Relaxed structures: Mo0.75W0.25Se2 on HfNI

In the stack, the two sheets are strained by up to about 3% to share a cell.

The stack (Hf26I26Mo12N26Se32W4), relaxed in r2SCAN+rVV10:
126
Lattice="13.2623 0 0 -6.6311 11.4855 0 0 0 27.9115" pbc="T T F"
I 5.611 0.295 6.997
I 9.182 1.178 6.997
I -0.51 2.062 6.996
I 3.061 2.945 6.997
I 6.631 3.829 6.996
I 10.202 4.712 6.997
I 0.51 5.596 6.997
I 4.081 6.479 6.997
I 7.651 7.363 6.997
I -2.04 8.246 6.997
I 1.53 9.129 6.997
I 5.101 10.013 6.997
I -4.591 10.897 6.997
Hf 0 0 9.191
Hf 3.571 0.884 9.191
Hf 7.141 1.767 9.191
Hf 10.712 2.65 9.191
Hf 1.02 3.534 9.191
Hf 4.591 4.418 9.191
Hf 8.162 5.301 9.191
Hf -1.53 6.185 9.191
Hf 2.04 7.068 9.191
Hf 5.611 7.951 9.191
Hf -4.081 8.835 9.191
Hf -0.51 9.719 9.191
Hf 3.061 10.602 9.191
N 11.222 0.589 9.592
N 1.53 1.472 9.592
N 5.101 2.357 9.592
N 8.671 3.239 9.592
N -1.021 4.123 9.592
N 2.55 5.006 9.592
N 6.122 5.89 9.592
N -3.571 6.774 9.592
N 0 7.657 9.592
N 3.571 8.54 9.592
N 7.142 9.425 9.592
N -2.55 10.308 9.592
N 1.021 11.191 9.592
N -0.001 0 11.327
N 3.571 0.884 11.326
N 7.141 1.767 11.327
N 10.711 2.651 11.327
N 1.02 3.534 11.327
N 4.591 4.417 11.327
N 8.162 5.3 11.327
N -1.53 6.184 11.327
N 2.04 7.068 11.328
N 5.611 7.951 11.327
N -4.08 8.835 11.327
N -0.51 9.719 11.327
N 3.06 10.602 11.327
Hf 11.222 0.589 11.726
Hf 1.53 1.473 11.726
Hf 5.101 2.356 11.727
Hf 8.671 3.24 11.727
Hf -1.021 4.123 11.727
Hf 2.55 5.006 11.728
Hf 6.121 5.89 11.727
Hf -3.571 6.773 11.727
Hf 0 7.657 11.728
Hf 3.571 8.54 11.727
Hf 7.141 9.424 11.726
Hf -2.55 10.308 11.726
Hf 1.021 11.191 11.727
I 5.612 0.299 13.923
I 9.179 1.176 13.925
I -0.515 2.061 13.919
I 3.057 2.949 13.922
I 6.632 3.829 13.927
I 10.203 4.711 13.926
I 0.509 5.597 13.927
I 4.081 6.477 13.926
I 7.656 7.36 13.92
I -2.036 8.248 13.922
I 1.531 9.128 13.927
I 5.1 10.008 13.918
I -4.59 10.899 13.913
Se 0.314 2.085 17.597
Se 3.629 2.081 17.595
Se 6.94 2.083 17.589
Se 10.26 2.087 17.591
Se -1.345 4.953 17.588
Se 1.971 4.955 17.586
Se 5.283 4.954 17.588
Se 8.597 4.956 17.587
Se -3.011 7.826 17.594
Se 0.309 7.826 17.588
Se 3.623 7.832 17.59
Se 6.938 7.83 17.597
Se -4.664 10.695 17.603
Se -1.349 10.693 17.591
Se 1.968 10.697 17.589
Se 5.285 10.703 17.597
Mo 6.937 0.167 19.249
W -1.347 3.042 19.25
W 5.284 3.041 19.249
Mo 8.599 3.047 19.248
Mo -3.01 5.908 19.249
Mo 0.315 5.909 19.248
Mo 3.621 5.911 19.248
Mo 6.945 5.91 19.249
W 1.967 8.784 19.248
Mo 0.306 0.168 19.255
Mo 3.631 0.166 19.253
Mo 10.261 0.169 19.25
Mo 1.97 3.048 19.251
W -4.665 8.782 19.254
Mo -1.349 8.788 19.25
Mo 5.281 8.791 19.252
Se 0.309 2.086 20.909
Se 3.627 2.085 20.907
Se 6.94 2.085 20.907
Se 10.257 2.085 20.906
Se -1.347 4.954 20.907
Se 1.968 4.957 20.908
Se 5.284 4.954 20.907
Se 8.599 4.956 20.908
Se -3.007 7.827 20.908
Se 0.311 7.827 20.906
Se 3.624 7.828 20.907
Se 6.941 7.827 20.908
Se -4.663 10.696 20.91
Se -1.347 10.698 20.909
Se 1.968 10.697 20.907
Se 5.283 10.699 20.911
